Relaxed structures: In0.5625Al0.4375As0.5Sb0.5/In0.5625Al0.4375As on In0.9375Ga0.0625As(001)

Each layer is strained to the substrate's lattice, and an alloy is one quasirandom cell.

Bulk In0.5625Al0.4375As0.5Sb0.5, strained in its (001) plane (7 Al, 8 As, 9 In and 8 Sb atoms), relaxed in r2SCAN+rVV10:
32
Lattice="8.5687 0 0 0 8.5687 0 0 0 12.3913" pbc="T T T"
Al 4.224 4.272 0.632
Al 4.293 0.007 0.728
In 0.077 4.357 0.734
In 8.53 8.523 0.822
As 2.288 4.318 2.131
As 2.271 8.534 2.145
As 6.269 0.05 2.245
Sb 6.319 4.213 2.257
In 2.207 2.149 3.628
Al 6.365 2.01 3.722
In 2.288 6.416 3.73
In 6.297 6.514 3.853
Sb 8.509 2.089 5.246
Sb 4.351 2.199 5.4
Sb 0.047 6.47 5.384
As 4.247 6.375 5.483
Al 4.305 4.386 6.905
In 8.52 4.235 7.013
In 4.222 8.498 7.016
In 0.09 0.05 7.142
Sb 2.26 4.209 8.563
As 2.211 0.074 8.678
Sb 6.281 4.33 8.675
Sb 6.385 8.541 8.755
Al 2.314 2.05 10.112
Al 6.244 2.163 10.21
In 2.186 6.495 10.195
Al 6.38 6.419 10.325
Sb 0.023 2.133 11.475
As 8.495 6.458 11.595
As 4.246 2.112 11.692
As 4.355 6.449 11.771

Bulk In0.5625Al0.4375As, strained in its (001) plane (7 Al, 16 As and 9 In atoms), relaxed in r2SCAN+rVV10:
32
Lattice="8.5687 0 0 0 8.5687 0 0 0 11.4307" pbc="T T T"
Al 4.32 4.317 0.762
In 8.533 4.318 0.768
In 4.321 8.531 0.772
In 8.53 8.527 0.776
As 2.241 4.398 2.118
As 6.326 4.285 2.235
As 2.142 8.462 2.262
As 6.424 0 2.377
In 2.158 2.194 3.599
Al 6.409 2.192 3.609
Al 2.159 6.378 3.587
Al 6.409 6.379 3.599
As -0.001 6.312 4.884
As 4.284 6.326 4.913
As 4.394 2.239 5.028
As 8.459 2.248 4.998
Al 4.316 4.318 6.372
Al 8.536 4.317 6.365
In 4.319 8.532 6.379
In 8.529 8.531 6.374
As 2.142 4.287 7.628
As 6.426 4.4 7.743
As 2.148 0.004 7.832
As 6.414 8.466 7.948
In 2.165 2.204 9.261
In 6.408 2.202 9.264
In 2.164 6.371 9.257
Al 6.411 6.378 9.26
As 8.462 6.413 10.628
As 0.003 2.146 10.746
As 4.398 6.313 10.716
As 4.286 2.249 10.833

A superlattice of the two layers (21 Al, 36 As, 27 In and 12 Sb atoms), relaxed in r2SCAN:
96
Lattice="8.5687 0 0 0 8.5687 0 0 0 35.733" pbc="T T T"
Al 4.244 4.299 0.647
In 0.046 4.321 0.683
In 8.538 8.545 0.729
Al 4.301 8.566 0.733
As 2.263 4.301 2.087
As 2.254 8.549 2.108
As 6.299 0.031 2.213
Sb 6.328 4.242 2.267
In 2.206 2.15 3.609
Al 6.372 2.005 3.679
In 2.26 6.412 3.678
In 6.321 6.531 3.862
Sb 8.504 2.088 5.22
Sb 4.362 2.196 5.366
As 4.23 6.378 5.438
Sb 0.062 6.476 5.387
Al 4.303 4.391 6.869
In 8.516 4.228 6.992
In 4.22 8.495 6.985
In 0.093 0.063 7.129
Sb 2.262 4.204 8.533
Sb 6.275 4.331 8.648
As 2.215 0.072 8.655
Sb 6.382 8.537 8.732
Al 2.315 2.047 10.083
Al 6.243 2.162 10.181
In 2.183 6.489 10.169
Al 6.381 6.416 10.305
Sb 0.026 2.134 11.45
As 8.494 6.456 11.579
As 4.243 2.109 11.655
As 4.352 6.448 11.745
Al 4.213 4.263 12.985
Al 4.295 0.012 13.087
In 0.089 4.353 13.11
In 8.53 8.526 13.194
As 2.3 4.313 14.513
As 2.282 8.528 14.512
As 6.26 0.061 14.611
Sb 6.307 4.188 14.593
In 2.222 2.134 16.005
Al 6.354 2.019 16.101
In 2.332 6.421 16.113
In 6.262 6.49 16.167
Sb 8.511 2.089 17.605
Sb 0.02 6.468 17.651
Sb 4.349 2.203 17.8
As 4.289 6.355 17.883
In 8.531 4.278 19.316
Al 4.311 4.375 19.337
In 8.559 0 19.441
In 4.29 8.494 19.411
As 2.23 4.377 20.707
As 6.328 4.295 20.81
As 2.148 8.478 20.938
As 6.417 8.564 20.994
In 2.172 2.211 22.245
Al 6.401 2.198 22.208
Al 2.149 6.358 22.196
Al 6.419 6.374 22.208
As 4.285 6.314 23.516
As 8.568 6.304 23.5
As 8.45 2.252 23.604
As 4.41 2.243 23.657
Al 4.32 4.321 24.991
Al 8.533 4.313 24.976
In 4.32 8.522 24.994
In 8.527 8.531 24.983
As 2.139 4.287 26.235
As 6.431 4.403 26.352
As 2.145 0.007 26.45
As 6.418 8.466 26.569
In 2.158 2.215 27.879
In 6.415 2.214 27.88
In 2.156 6.365 27.871
Al 6.418 6.369 27.872
As 4.401 6.294 29.314
As 8.458 6.393 29.255
As 0.002 2.167 29.382
As 4.287 2.27 29.438
Al 4.319 4.323 30.826
In 4.33 8.53 30.756
In 8.518 8.523 30.807
In 8.53 4.324 30.875
As 2.261 4.412 32.218
As 2.163 8.446 32.23
As 6.3 4.29 32.339
As 6.398 0.002 32.386
In 2.19 2.136 33.599
Al 2.2 6.438 33.646
Al 6.372 2.154 33.67
Al 6.373 6.423 33.664
As 0.003 6.438 34.86
As 8.484 2.144 34.951
As 4.362 2.125 35.131
As 4.287 6.455 35.072
